Relaxed point defects in ZnIn2P4S12 (P2)

Each is one defect in a periodic cell, named by the atoms that it adds and removes. Nearby atoms may have rearranged, and its site needn't be the most stable one. Unless it was free, the lattice is the bulk crystal's, which may come from another functional.

One In vacancy (In5P12S36Zn3, charge +1), loosely relaxed in r2SCAN+rVV10:
56
Lattice="8.0011 0 -6.5233 0 10.476 0 10.1073 0 6.5825" pbc="T T T"
P 7.997 0.096 -5.381
S 9.027 5.422 -5.003
S 6.03 0.15 -4.896
S 8.976 1.775 -4.87
S 5.967 3.55 -4.856
S 5.976 6.909 -4.86
S 8.972 8.948 -4.698
S 5.039 8.867 -1.811
S 11.117 1.499 -1.686
S 5.065 1.703 -1.664
S 7.994 0.084 -1.589
S 8.106 3.494 -1.634
S 14.159 3.467 -1.582
S 11.015 5.175 -1.574
S 5.02 5.312 -1.564
S 8.063 6.872 -1.601
S 14.064 6.881 -1.552
S 2.193 7.062 -1.645
S 11.133 8.625 -1.562
S 14.052 10.363 -1.597
P 6.029 0.022 -1.143
P 9.031 5.172 -1.053
P 15.075 5.176 -1.057
P 3.017 5.291 -1.12
P 12.115 10.357 -1.061
Zn 5.572 7.247 -0.161
In 12.073 3.243 0.03
Zn 12.071 6.855 0.045
In 9.021 8.752 -0.002
In 6.076 3.372 0.072
Zn 0.601 7.378 0.096
In 15.128 8.763 0.122
P 3.027 5.293 1.084
P 5.876 10.374 1.078
P 9.08 5.128 1.153
P 15.121 5.217 1.152
P 12.021 10.362 1.172
S 6.859 8.609 1.503
S 3.937 10.241 1.486
S 3.973 7.009 1.618
S 10.031 3.444 1.696
S 3.915 3.612 1.696
S 7.138 5.148 1.71
S 13.136 5.188 1.65
S 10.065 6.853 1.651
S 13.005 8.642 1.684
S 10.086 10.374 1.718
S 6.823 1.515 1.803
S 13.032 1.514 1.767
S 12.18 3.638 4.844
S 9.095 1.574 4.87
S 9.005 5.231 4.885
S 12.081 0.06 4.958
S 9.285 8.661 5.115
P 10.195 0.004 5.503
In 10.066 3.445 6.493

One In vacancy (In5P12S36Zn3, charge -1, atomic moments summing to 1.3 μB), loosely relaxed in r2SCAN+rVV10:
56
Lattice="8.0011 0 -6.5233 0 10.476 0 10.1073 0 6.5825" pbc="T T T"
P 8.002 0.049 -5.37
S 9.006 5.368 -5.018
S 6.044 0.074 -4.881
S 8.948 1.741 -4.844
S 9.04 8.911 -4.734
S 5.016 8.883 -1.765
S 11.12 1.518 -1.686
S 5.088 1.713 -1.679
S 8.114 3.525 -1.665
S 2.098 3.572 -1.685
S 2.153 6.988 -1.696
S 8.001 0.075 -1.614
S 14.124 3.486 -1.604
S 11.022 5.193 -1.564
S 8.083 6.898 -1.645
S 11.149 8.644 -1.577
S 2 10.438 -1.597
S 14.066 10.395 -1.588
S 5.021 5.335 -1.513
S 14.09 6.894 -1.547
P 6.041 0.028 -1.137
P 9.027 5.197 -1.082
P 15.071 5.163 -1.056
P 3.005 5.259 -1.106
P 12.128 10.375 -1.071
Zn 5.458 7.312 -0.073
In 12.063 3.254 0.034
Zn 12.073 6.88 0.04
In 8.996 8.763 -0.035
In 6.075 3.378 0.055
Zn 0.658 7.361 0.079
In 15.143 8.76 0.122
P 9.058 5.155 1.127
P 3.022 5.262 1.102
P 5.922 10.431 1.082
P 15.103 5.199 1.155
P 12.011 10.377 1.156
S 6.864 8.632 1.507
S 13.104 5.188 1.63
S 10.04 6.884 1.622
S 4.027 10.427 1.605
S 6.962 1.552 1.74
S 9.999 3.476 1.681
S 16.015 3.523 1.73
S 3.905 3.564 1.678
S 7.115 5.193 1.679
S 16.039 6.894 1.734
S 3.895 6.984 1.677
S 12.993 8.652 1.668
S 10.075 10.391 1.677
S 13.017 1.527 1.76
S 9.159 1.552 4.862
S 9.007 5.204 4.903
S 9.288 8.628 5.118
P 10.217 10.442 5.516
In 10.047 3.403 6.528

One In vacancy (In5P12S36Zn3, charge -3), relaxed in r2SCAN+rVV10:
56
Lattice="8.0011 0 -6.5233 0 10.476 0 10.1073 0 6.5825" pbc="T T T"
P 7.988 0.02 -5.378
S 8.99 5.334 -5.053
S 6.021 0.11 -4.896
S 8.932 1.716 -4.83
S 8.964 8.869 -4.7
S 5.075 8.86 -1.797
S 11.124 1.536 -1.68
S 5.099 1.712 -1.68
S 2.139 3.518 -1.678
S 8.136 3.527 -1.657
S 8.118 6.893 -1.694
S 2.204 6.956 -1.712
S 8.012 0.111 -1.605
S 14.115 3.51 -1.618
S 11.042 5.193 -1.557
S 11.15 8.662 -1.58
S 2.006 10.361 -1.617
S 14.068 10.412 -1.587
S 5.039 5.326 -1.458
S 14.101 6.912 -1.536
P 6.044 0.019 -1.128
P 3.01 5.221 -1.1
P 9.038 5.205 -1.096
P 12.136 10.39 -1.077
P 15.072 5.175 -1.048
In 8.954 8.794 -0.068
In 12.065 3.265 0.032
Zn 12.075 6.911 0.034
Zn 0.743 7.407 0.044
Zn 5.306 7.397 -0.019
In 6.052 3.34 0.086
In 15.186 8.796 0.14
P 3.019 5.221 1.115
P 9.064 5.177 1.115
P 12.002 10.392 1.149
P 5.875 10.456 1.106
P 15.097 5.203 1.163
S 6.87 8.638 1.472
S 13.092 5.198 1.623
S 10.042 6.912 1.601
S 4.025 10.366 1.633
S 13.012 1.542 1.747
S 7.017 1.551 1.7
S 3.886 3.517 1.696
S 10.019 3.513 1.688
S 15.997 3.526 1.727
S 7.129 5.209 1.671
S 3.828 6.953 1.727
S 12.993 8.667 1.656
S 10.071 10.411 1.661
S 16.021 6.889 1.76
S 9.121 1.544 4.89
S 9.005 5.202 4.919
S 9.273 8.634 5.129
P 10.263 10.453 5.492
In 10.079 3.338 6.508

One In vacancy (In5P12S36Zn3, charge -2, atomic moments summing to 0.7 μB), relaxed in r2SCAN+rVV10:
56
Lattice="8.0011 0 -6.5233 0 10.476 0 10.1073 0 6.5825" pbc="T T T"
P 8.017 0.043 -5.392
S 8.998 5.354 -5.036
S 6.064 0.048 -4.87
S 8.947 1.739 -4.846
S 9.095 8.928 -4.76
S 11.11 1.524 -1.677
S 5.08 1.724 -1.665
S 2.135 3.527 -1.677
S 2.166 6.949 -1.714
S 8.1 6.894 -1.666
S 4.939 8.91 -1.743
S 7.966 0.04 -1.639
S 8.117 3.518 -1.644
S 14.114 3.502 -1.614
S 11.026 5.19 -1.557
S 11.141 8.655 -1.577
S 2.011 10.428 -1.633
S 14.062 10.403 -1.59
S 5.032 5.335 -1.483
S 14.095 6.904 -1.538
P 6.012 0.03 -1.119
P 3.003 5.233 -1.104
P 9.026 5.196 -1.082
P 15.075 5.169 -1.056
P 12.127 10.381 -1.074
Zn 5.346 7.346 -0.058
In 12.066 3.258 0.034
Zn 12.073 6.893 0.039
In 8.972 8.773 -0.042
In 6.052 3.378 0.089
Zn 0.715 7.376 0.068
In 15.17 8.778 0.119
P 3.026 5.235 1.113
P 9.061 5.166 1.128
P 5.892 10.447 1.104
P 15.111 5.199 1.155
P 12.012 10.383 1.151
S 6.848 8.63 1.479
S 13.11 5.191 1.627
S 10.043 6.898 1.613
S 6.995 1.548 1.718
S 13.023 1.531 1.748
S 3.891 3.529 1.689
S 10.021 3.499 1.687
S 16.021 3.521 1.714
S 7.127 5.203 1.693
S 16.037 6.896 1.74
S 3.872 6.951 1.716
S 13 8.66 1.659
S 4.02 10.42 1.651
S 10.075 10.398 1.667
S 9.131 1.551 4.878
S 9.006 5.209 4.899
S 9.298 8.634 5.124
P 10.248 10.458 5.49
In 10.082 3.385 6.499

One P vacancy (In6P11S36Zn3, charge +1), loosely relaxed in r2SCAN+rVV10:
56
Lattice="8.0011 0 -6.5233 0 10.476 0 10.1073 0 6.5825" pbc="T T T"
Zn 7.976 6.959 -6.497
P 7.98 10.466 -5.4
S 6.055 0.04 -4.856
S 9.01 5.317 -4.908
S 8.936 8.725 -4.878
S 8.993 1.631 -4.841
S 5.912 3.543 -4.796
S 8.302 3.564 -1.862
S 7.995 0.021 -1.625
S 14.039 0.015 -1.621
S 5.045 1.569 -1.647
S 11.078 1.587 -1.645
S 14.164 3.528 -1.643
S 11.102 5.297 -1.577
S 8.082 6.939 -1.607
S 14.123 6.929 -1.561
S 5.105 8.661 -1.585
S 11.155 8.698 -1.564
S 2.132 3.441 -1.47
S 2.071 6.838 -1.549
S 4.999 5.167 -1.41
P 9.119 5.249 -1.126
P 6.071 10.402 -1.093
P 12.117 10.448 -1.066
P 3.007 5.138 -0.987
P 15.073 5.196 -1.043
In 6.458 3.142 -0.216
In 12.118 3.281 0.034
Zn 6.084 6.933 0.041
In 3.011 8.846 0.039
In 9.079 8.851 0.037
In 17.991 3.274 0.065
Zn 12.115 6.968 0.057
In 15.099 8.872 0.063
P 9.103 5.162 1.084
P 5.983 10.421 1.138
P 15.105 5.205 1.165
P 12.044 10.442 1.166
S 3.014 5.16 1.258
S 7.084 5.139 1.511
S 6.965 8.676 1.641
S 4.069 0.007 1.702
S 6.997 1.588 1.728
S 9.996 3.486 1.661
S 13.121 5.237 1.66
S 3.974 6.909 1.667
S 10.026 6.887 1.651
S 16.079 6.926 1.683
S 13.017 8.694 1.666
S 10.12 10.462 1.728
S 13.073 1.581 1.755
S 9.118 1.555 4.861
S 12.075 10.43 4.909
S 9.061 5.227 4.988
S 9.191 8.666 4.996
P 10.152 10.426 5.474

One P vacancy (In6P11S36Zn3, charge +3), loosely relaxed in r2SCAN+rVV10:
56
Lattice="8.0011 0 -6.5233 0 10.476 0 10.1073 0 6.5825" pbc="T T T"
Zn 8.165 6.934 -6.277
S 7.89 10.453 -5.209
S 9.011 5.053 -4.938
S 8.954 8.739 -4.805
S 4.983 1.558 -1.62
S 8.072 3.475 -1.601
S 14.064 3.562 -1.641
S 4.936 5.256 -1.607
S 7.962 6.848 -1.593
S 13.892 6.943 -1.641
S 10.962 5.239 -1.537
S 1.94 6.998 -1.485
S 5.045 8.681 -1.52
S 7.943 10.471 -1.549
S 13.908 0.183 -1.416
S 1.774 0.363 -1.418
S 10.908 1.601 -1.346
S 11.103 8.75 -1.285
P 14.97 5.262 -1.166
P 2.973 5.243 -1.093
P 8.983 5.152 -1.037
P 6.006 10.429 -1.005
P 11.996 0.045 -0.765
In 14.972 8.751 -0.206
In 8.844 8.686 0.009
In 6.027 3.259 0.056
In 12.057 3.38 0.143
Zn 5.995 6.844 0.064
Zn 11.966 6.88 0.125
In 3.117 8.684 0.206
S 1.275 1.201 0.444
P 15.132 5.298 1.034
P 3.011 5.079 1.112
P 9.043 5.202 1.17
P 5.975 10.428 1.227
P 12.259 0.083 1.487
S 16.114 7.081 1.484
S 3.902 3.392 1.647
S 16.132 3.654 1.59
S 10.018 6.968 1.65
S 7.06 5.231 1.67
S 13.192 5.351 1.674
S 3.997 6.775 1.724
S 6.932 8.672 1.73
S 7.004 1.569 1.781
S 10.009 3.589 1.809
S 4.055 10.403 1.827
S 13.213 1.767 1.911
S 13.236 8.842 1.894
S 10.223 0.078 2.138
P 9.912 0.094 4.334
S 8.745 1.637 4.746
S 12.122 3.654 4.743
S 8.921 5.447 4.793
S 9.177 8.745 4.789
In 9.968 3.535 6.185

One P vacancy (In6P11S36Zn3, charge -1), loosely relaxed in r2SCAN+rVV10:
56
Lattice="8.0011 0 -6.5233 0 10.476 0 10.1073 0 6.5825" pbc="T T T"
S 8.902 5.101 -5.289
P 7.978 10.335 -5.342
S 8.93 8.595 -4.827
S 6.037 10.371 -4.846
S 8.918 1.502 -4.737
S 5.123 1.575 -1.872
S 8.288 3.576 -1.857
S 14.074 3.526 -1.699
S 5.062 8.778 -1.68
S 14.009 0.01 -1.615
S 11.059 1.591 -1.618
S 11.083 5.301 -1.568
S 14.06 6.916 -1.577
S 8.122 6.961 -1.6
S 8.046 10.461 -1.637
S 4.788 5.061 -1.478
S 11.113 8.711 -1.54
S 2.139 6.8 -1.244
P 6.098 10.464 -1.167
S 2.233 3.343 -1.128
P 9.116 5.223 -1.102
P 15.035 5.174 -1.105
P 12.091 10.445 -1.052
Zn 5.968 6.783 -0.587
In 6.2 3.388 -0.381
P 2.615 5.084 -0.172
In 12.118 3.29 0.049
In 15.069 8.805 0.03
In 17.994 3.166 0.062
Zn 12.053 6.951 0.068
In 9.005 8.873 0.121
In 3.087 8.818 0.198
P 6.003 0.157 1.069
P 9.109 5.167 1.11
P 15.064 5.152 1.11
P 12.049 10.446 1.176
S 4.713 7.122 1.408
S 6.895 1.908 1.532
S 4.057 0.272 1.574
S 7.176 5.192 1.571
S 13.09 5.239 1.63
S 3.78 5.349 1.638
S 10.055 6.921 1.633
S 16.03 6.864 1.646
S 13.114 1.567 1.737
S 15.883 3.437 1.684
S 10.086 3.523 1.686
S 13.006 8.69 1.666
S 10.14 0.013 1.765
S 7.032 9.044 1.789
S 9.077 1.453 4.913
S 8.975 5.168 4.86
S 9.168 8.607 4.998
S 12.066 10.346 4.97
P 10.15 10.341 5.529
Zn 10.051 6.865 6.538

One P vacancy (In6P11S36Zn3, charge -3), loosely relaxed in r2SCAN+rVV10:
56
Lattice="8.0011 0 -6.5233 0 10.476 0 10.1073 0 6.5825" pbc="T T T"
P 7.97 10.445 -5.339
S 9.162 5.255 -5.147
S 6.015 0.025 -4.854
S 8.903 8.719 -4.821
S 8.963 1.587 -4.725
S 5.072 1.588 -1.784
S 8.024 0.027 -1.654
S 11.085 1.607 -1.657
S 14.083 3.576 -1.667
S 5.139 8.719 -1.687
S 14.031 0.019 -1.623
S 1.954 0.075 -1.59
S 8.125 3.536 -1.614
S 11.009 5.254 -1.576
S 8.056 6.918 -1.567
S 11.137 8.723 -1.581
S 14.044 6.959 -1.544
S 2.157 3.705 -1.384
S 4.877 5.257 -1.355
S 2.09 6.845 -1.356
P 6.068 10.448 -1.171
P 9.025 5.203 -1.053
P 15.056 5.225 -1.082
P 12.108 10.461 -1.078
In 0.172 3.345 0.021
In 5.867 3.348 -0.008
In 12.071 3.35 0.035
P 3.018 5.176 0.01
Zn 0.155 6.882 -0.009
Zn 5.875 6.889 0.029
Zn 12.073 6.923 0.04
In 3.015 8.748 0.002
In 9.01 8.843 0.013
In 15.131 8.845 0.059
P 5.996 0.008 1.059
P 15.12 5.203 1.126
P 12.036 10.463 1.15
P 9.087 5.228 1.155
S 3.885 3.708 1.402
S 3.938 6.846 1.372
S 4.079 0.075 1.595
S 7.055 1.614 1.613
S 16.091 6.92 1.636
S 10.098 6.963 1.616
S 6.95 8.732 1.595
S 10.113 0.02 1.693
S 13.058 1.61 1.726
S 16.021 3.538 1.689
S 10.063 3.582 1.743
S 7.154 5.27 1.704
S 13.137 5.257 1.651
S 13.009 8.728 1.658
S 8.989 5.265 4.894
S 9.087 1.614 4.985
S 9.19 8.731 5.002
P 10.146 0.006 5.536

One P vacancy (In6P11S36Zn3, charge -5), loosely relaxed in r2SCAN+rVV10:
56
Lattice="8.0011 0 -6.5233 0 10.476 0 10.1073 0 6.5825" pbc="T T T"
P 7.967 10.429 -5.323
S 8.956 5.261 -5.119
S 6.004 0.028 -4.843
S 8.877 8.702 -4.833
S 8.943 1.583 -4.706
S 5.1 1.573 -1.837
S 8.05 0.037 -1.695
S 11.09 1.604 -1.675
S 14.075 3.588 -1.686
S 5.191 8.699 -1.715
S 14.033 0.004 -1.637
S 8.224 3.503 -1.614
S 11.043 5.271 -1.578
S 8.086 6.907 -1.615
S 14.047 6.969 -1.559
S 11.14 8.725 -1.601
S 1.95 0.164 -1.515
S 2.129 3.607 -1.48
S 5.046 5.202 -1.444
P 6.09 10.43 -1.213
P 9.045 5.207 -1.085
P 15.049 5.236 -1.082
P 12.114 10.455 -1.1
Zn 0.386 6.791 -0.233
In 0.197 3.343 0.02
In 5.81 3.323 -0.023
In 12.064 3.358 0.016
P 3.015 4.998 -0.024
Zn 12.076 6.927 0.03
In 3.025 8.619 -0.035
In 8.988 8.83 -0.029
Zn 5.685 6.768 0.14
In 15.159 8.822 0.079
P 6.006 0.031 1.013
P 9.085 5.242 1.127
P 15.086 5.205 1.133
P 12.036 10.465 1.126
S 4.091 0.162 1.486
S 7.089 1.646 1.537
S 3.88 3.637 1.467
S 13.086 5.249 1.621
S 10.096 6.972 1.603
S 4.032 7.131 1.648
S 13.005 8.738 1.643
S 6.994 8.79 1.582
S 10.118 0.03 1.665
S 13.072 1.609 1.686
S 15.921 3.498 1.653
S 10.059 3.593 1.729
S 7.164 5.277 1.699
S 16.011 6.906 1.689
S 12.145 7.132 4.848
S 8.966 5.254 4.857
S 9.049 1.617 5.025
S 9.174 8.751 5.016
P 10.147 0.022 5.559

One P vacancy (In6P11S36Zn3, charge +2, atomic moments summing to 0.6 μB), loosely relaxed in r2SCAN+rVV10:
56
Lattice="8.0011 0 -6.5233 0 10.476 0 10.1073 0 6.5825" pbc="T T T"
Zn 8.149 7.042 -6.161
S 9.222 1.264 -5.643
S 7.825 10.429 -4.964
S 9.025 5.118 -4.881
S 8.955 8.745 -4.624
S 14.074 3.509 -1.657
S 13.906 6.867 -1.67
S 7.929 0.004 -1.574
S 13.983 0.072 -1.646
S 4.993 1.597 -1.614
S 11.002 1.585 -1.646
S 8.047 3.521 -1.638
S 10.951 5.237 -1.568
S 4.925 5.287 -1.588
S 8.001 6.92 -1.557
S 5.002 8.722 -1.512
S 11.109 8.696 -1.532
S 1.912 7.017 -1.436
P 14.987 5.2 -1.158
P 8.974 5.185 -1.058
P 2.967 5.274 -1.06
P 12.048 10.461 -1.071
S 1.793 0.457 -0.999
P 6.007 10.453 -1.013
In 14.937 8.704 -0.24
In 12.012 3.306 0.037
Zn 6.042 6.92 0.035
In 6.046 3.283 0.066
Zn 11.974 6.913 0.085
In 9.003 8.833 0.054
In 3.062 8.743 0.239
P 3.022 5.133 1.144
P 9.056 5.197 1.146
P 15.101 5.247 1.051
P 12.099 0.009 1.158
P 6.011 10.434 1.213
S 16.062 7.035 1.518
S 16.107 3.622 1.647
S 13.155 5.279 1.642
S 10.041 6.936 1.648
S 10.148 0.046 1.698
S 13.112 1.633 1.731
S 3.913 3.439 1.667
S 9.993 3.544 1.737
S 7.07 5.242 1.653
S 4.011 6.823 1.737
S 6.958 8.671 1.689
S 13.104 8.765 1.653
S 7.047 1.575 1.769
S 4.094 10.445 1.821
P 10.012 0.096 4.64
S 12.117 3.67 4.803
S 8.929 5.383 4.81
S 8.791 1.63 4.97
S 9.244 8.722 5.062
In 9.988 3.556 6.298

One P vacancy (In6P11S36Zn3, charge -2, atomic moments summing to 0.6 μB), relaxed in r2SCAN+rVV10:
56
Lattice="8.0011 0 -6.5233 0 10.476 0 10.1073 0 6.5825" pbc="T T T"
In 8.078 3.367 -6.41
P 7.967 10.446 -5.338
S 9.154 5.29 -5.151
S 6.016 0.016 -4.85
S 8.915 8.717 -4.836
S 8.946 1.589 -4.704
S 5.089 1.586 -1.806
S 8.022 0.015 -1.658
S 11.087 1.602 -1.662
S 8.16 3.542 -1.663
S 14.102 3.564 -1.66
S 5.127 8.714 -1.67
S 14.036 0.018 -1.627
S 1.966 0.057 -1.597
S 11.028 5.258 -1.575
S 8.073 6.928 -1.586
S 14.067 6.95 -1.553
S 11.144 8.718 -1.583
S 4.882 5.289 -1.354
S 2.088 6.799 -1.365
S 2.253 3.614 -1.221
P 6.072 10.446 -1.171
P 9.041 5.215 -1.07
P 15.058 5.216 -1.066
P 12.113 10.458 -1.078
In 5.958 3.365 -0.099
In 12.069 3.335 0.033
P 3.017 5.264 0.009
Zn 0.11 6.913 -0.006
Zn 5.926 6.911 0.024
Zn 12.072 6.935 0.039
In 3.017 8.763 0.003
In 9.023 8.844 0.017
In 15.12 8.848 0.057
P 5.991 0.017 1.057
P 9.085 5.217 1.141
P 15.102 5.217 1.144
S 3.784 3.616 1.239
P 12.03 10.46 1.15
S 3.947 6.801 1.378
S 4.069 0.058 1.604
S 7.017 1.646 1.612
S 13.115 5.262 1.648
S 10.075 6.951 1.626
S 6.946 8.745 1.6
S 10.107 0.019 1.698
S 13.054 1.606 1.729
S 15.984 3.545 1.738
S 10.045 3.568 1.738
S 7.136 5.262 1.672
S 16.073 6.93 1.656
S 13.002 8.724 1.659
S 9.007 5.261 4.927
S 9.128 1.645 4.983
S 9.196 8.745 4.999
P 10.153 0.016 5.539

One P vacancy (In6P11S36Zn3, charge -4, atomic moments summing to 0.6 μB), loosely relaxed in r2SCAN+rVV10:
56
Lattice="8.0011 0 -6.5233 0 10.476 0 10.1073 0 6.5825" pbc="T T T"
P 7.972 10.441 -5.346
S 9.059 5.283 -5.173
S 6.012 0.039 -4.863
S 8.886 8.715 -4.844
S 8.952 1.59 -4.725
S 5.088 1.581 -1.819
S 8.038 0.039 -1.669
S 11.088 1.608 -1.678
S 14.08 3.582 -1.675
S 5.171 8.713 -1.713
S 14.032 0.008 -1.615
S 1.949 0.109 -1.566
S 8.167 3.525 -1.624
S 11.034 5.254 -1.585
S 8.084 6.913 -1.602
S 2.082 6.98 -1.588
S 11.138 8.726 -1.596
S 2.15 3.656 -1.464
S 14.049 6.967 -1.549
S 4.967 5.24 -1.402
P 6.078 10.441 -1.194
P 9.041 5.202 -1.079
P 15.055 5.231 -1.087
P 12.106 10.461 -1.094
Zn 0.264 6.852 -0.2
In 0.198 3.343 0.007
In 5.818 3.336 -0.016
In 12.064 3.35 0.019
P 3.017 5.074 -0.015
Zn 12.079 6.922 0.024
In 3.023 8.667 -0.028
In 8.997 8.828 -0.016
Zn 5.8 6.84 0.096
In 15.15 8.828 0.074
P 6 0.023 1.033
P 9.084 5.235 1.132
P 15.1 5.204 1.125
P 12.039 10.465 1.134
S 3.861 3.663 1.447
S 4.082 0.104 1.535
S 3.986 6.967 1.506
S 7.063 1.637 1.579
S 13.103 5.249 1.623
S 10.098 6.967 1.598
S 13.007 8.734 1.649
S 6.972 8.759 1.583
S 10.114 0.021 1.66
S 13.062 1.613 1.704
S 15.977 3.524 1.663
S 10.053 3.584 1.722
S 7.159 5.277 1.695
S 16.045 6.912 1.658
S 8.976 5.257 4.861
S 9.066 1.62 4.987
S 9.177 8.739 4.997
P 10.143 0.019 5.533

One S vacancy (In6P12S35Zn3, charge +2), relaxed in r2SCAN+rVV10:
56
Lattice="8.0011 0 -6.5233 0 10.476 0 10.1073 0 6.5825" pbc="T T T"
P 7.967 10.463 -5.512
S 8.953 8.679 -5.12
S 6.073 0.02 -4.885
S 9.015 1.587 -4.919
S 5.942 3.588 -4.786
S 9.027 5.178 -4.599
S 8.298 3.544 -1.795
S 14 0.037 -1.672
S 11.059 1.616 -1.671
S 14.174 3.554 -1.651
S 7.986 0.048 -1.631
S 5.011 1.581 -1.617
S 2.026 6.896 -1.552
S 8.103 6.936 -1.599
S 14.108 6.951 -1.562
S 5.115 8.67 -1.637
S 11.136 8.71 -1.558
S 11.105 5.294 -1.526
S 2.125 3.5 -1.38
S 4.978 5.205 -1.33
P 12.086 -0.001 -1.09
P 9.123 5.237 -1.077
P 6.065 10.419 -1.109
P 15.064 5.223 -1.047
P 2.987 5.205 -0.89
In 2.954 9.067 -0.278
In 6.442 3.141 -0.162
In 12.109 3.295 0.035
In 17.95 3.272 0.044
Zn 6.187 6.929 -0.016
In 9.101 8.878 0.038
In 15.039 8.924 0.024
Zn 12.1 6.976 0.097
P 12.041 0.006 1.14
P 9.116 5.166 1.13
P 5.957 10.357 1.125
P 15.119 5.242 1.161
P 2.787 5.626 1.27
S 7.092 5.137 1.541
S 16.114 6.976 1.63
S 6.997 8.645 1.605
S 10.113 0.051 1.695
S 13.111 1.604 1.707
S 10.015 3.492 1.698
S 13.148 5.269 1.681
S 10.031 6.903 1.676
S 13.004 8.731 1.661
S 4.034 10.202 1.702
S 6.846 1.565 1.789
S 4.088 6.849 1.98
S 11.971 0.161 4.724
S 8.991 1.648 4.833
S 9.088 8.79 4.816
S 9.071 5.269 4.99
P 10.061 0.045 5.358
Zn 9.878 7.137 6.384

One S vacancy (In6P12S35Zn3, charge -2), loosely relaxed in r2SCAN+rVV10:
56
Lattice="8.0011 0 -6.5233 0 10.476 0 10.1073 0 6.5825" pbc="T T T"
P 8.011 0.021 -5.403
S 8.95 5.336 -4.959
S 6.078 0.032 -4.868
S 8.982 8.771 -4.897
S 8.997 1.663 -4.813
S 5.096 1.508 -1.806
S 14.025 0.033 -1.672
S 11.067 1.602 -1.678
S 14.093 3.573 -1.675
S 4.869 5.358 -1.698
S 8.028 10.402 -1.684
S 2.06 3.573 -1.632
S 10.985 5.21 -1.59
S 8.068 6.896 -1.572
S 14.06 6.965 -1.576
S 5.137 8.644 -1.613
S 11.138 8.721 -1.601
S 8.02 3.519 -1.531
S 1.948 6.951 -1.526
P 8.982 5.137 -1.052
P 15.04 5.23 -1.095
P 6.085 10.424 -1.149
P 12.103 10.461 -1.104
P 2.986 5.242 -0.988
In 12.014 3.339 0.024
In 0.027 3.396 0.011
Zn 6.003 6.812 -0.036
Zn 12.064 6.932 -0.037
Zn 0.053 6.968 0.029
In 3.097 8.837 0.005
In 15.104 8.911 0.018
In 9.028 8.833 0.053
In 5.508 3.218 0.451
P 12.061 0 1.124
P 15.103 5.237 1.111
P 6.102 10.413 1.095
P 3.037 5.103 1.24
P 9.102 5.254 1.151
S 4.153 0.086 1.614
S 13.133 5.283 1.623
S 4.022 6.915 1.599
S 10.179 6.976 1.574
S 16.068 6.972 1.608
S 6.933 8.589 1.582
S 13.046 8.749 1.63
S 10.142 0.059 1.677
S 7.239 1.41 1.727
S 13.092 1.632 1.674
S 16.011 3.569 1.697
S 7.194 5.363 1.742
S 10.066 3.61 1.776
S 12.093 0.054 4.928
S 9.127 1.638 4.924
S 9.002 5.281 4.92
S 9.189 8.757 4.972
P 10.173 0.021 5.477

One S vacancy (In6P12S35Zn3, charge -4), loosely relaxed in r2SCAN+rVV10:
56
Lattice="8.0011 0 -6.5233 0 10.476 0 10.1073 0 6.5825" pbc="T T T"
In 8.003 3.451 -6.514
Zn 8.041 6.997 -6.462
P 8.01 0.05 -5.401
S 6.072 0.074 -4.888
S 8.981 5.369 -4.922
S 9.001 8.812 -4.885
S 8.989 1.703 -4.824
S 10.958 1.271 -2.018
S 5.133 1.557 -1.815
S 14.3 3.585 -1.789
S 4.87 5.39 -1.676
S 8.038 10.421 -1.719
S 14.021 10.458 -1.688
S 2.095 3.595 -1.563
S 10.883 5.277 -1.646
S 14.119 6.946 -1.607
S 11.189 8.546 -1.568
S 5.113 8.695 -1.631
S 7.965 3.555 -1.493
S 7.994 6.918 -1.542
S 1.969 6.983 -1.493
P 12.067 10.373 -1.176
P 6.101 10.453 -1.177
P 15.11 5.225 -1.136
P 8.955 5.168 -1.003
P 3.002 5.282 -0.942
Zn 12.044 6.767 -0.04
Zn 6.012 6.852 -0.043
In 9.08 8.819 0.005
In 3.102 8.896 0.013
In 15.068 8.885 0.032
In 11.922 3.103 0.052
In 5.513 3.26 0.462
P 15.101 5.269 1.082
P 12.121 10.388 1.113
P 6.135 10.457 1.054
P 8.998 5.264 1.228
P 3.063 5.173 1.294
S 12.972 8.556 1.533
S 4.188 0.134 1.581
S 10.175 0.052 1.622
S 13.177 5.299 1.636
S 4.008 7.011 1.612
S 10.11 6.967 1.607
S 16.11 7.002 1.602
S 6.957 8.655 1.562
S 7.266 1.465 1.676
S 16.039 3.616 1.702
S 7.046 5.472 1.699
S 13.281 1.267 1.919
S 9.803 3.673 2.018
S 12.091 0.079 4.939
S 9.132 1.664 4.916
S 9.114 5.398 4.993
S 9.2 8.796 4.978
P 10.17 0.051 5.487

One S vacancy (In6P12S35Zn3, charge +1, atomic moments summing to 0.6 μB), loosely relaxed in r2SCAN+rVV10:
56
Lattice="8.0011 0 -6.5233 0 10.476 0 10.1073 0 6.5825" pbc="T T T"
P 7.97 10.468 -5.415
S 6.05 0.033 -4.852
S 8.957 5.343 -4.872
S 8.928 8.711 -4.915
S 8.993 1.616 -4.826
S 8.29 3.582 -1.856
S 5.019 1.59 -1.67
S 11.072 1.62 -1.665
S 14.151 3.564 -1.665
S 14.026 0.047 -1.636
S 7.98 0.054 -1.644
S 11.081 5.326 -1.588
S 2.055 6.869 -1.557
S 8.049 6.957 -1.606
S 14.103 6.958 -1.57
S 5.103 8.685 -1.608
S 11.144 8.727 -1.582
S 2.078 3.49 -1.526
S 4.983 5.201 -1.435
P 12.103 0.001 -1.083
P 15.062 5.229 -1.054
P 9.097 5.275 -1.13
P 6.056 10.433 -1.11
P 2.99 5.149 -0.925
In 6.398 3.206 -0.244
In 12.111 3.312 0.022
Zn 12.092 6.985 0.049
In 2.987 8.856 -0.032
In 9.06 8.867 0.006
In 15.079 8.894 0.043
In 18.035 3.314 0.088
Zn 6.012 6.943 0.074
P 9.092 5.19 1.079
P 5.971 10.441 1.12
P 12.026 10.469 1.147
P 15.096 5.224 1.155
P 2.964 5.269 1.288
S 7.078 5.163 1.523
S 10.014 6.919 1.639
S 6.974 8.721 1.634
S 10.1 0.008 1.705
S 6.922 1.643 1.716
S 13.058 1.604 1.74
S 9.995 3.519 1.655
S 13.112 5.262 1.651
S 16.07 6.947 1.668
S 3.993 6.987 1.704
S 12.999 8.719 1.65
S 4.05 10.456 1.686
S 15.997 3.553 1.761
S 12.052 0.013 4.889
S 9.092 1.6 4.885
S 9.052 5.256 4.976
S 9.166 8.712 4.963
P 10.132 10.468 5.462
Zn 10.067 6.993 6.535
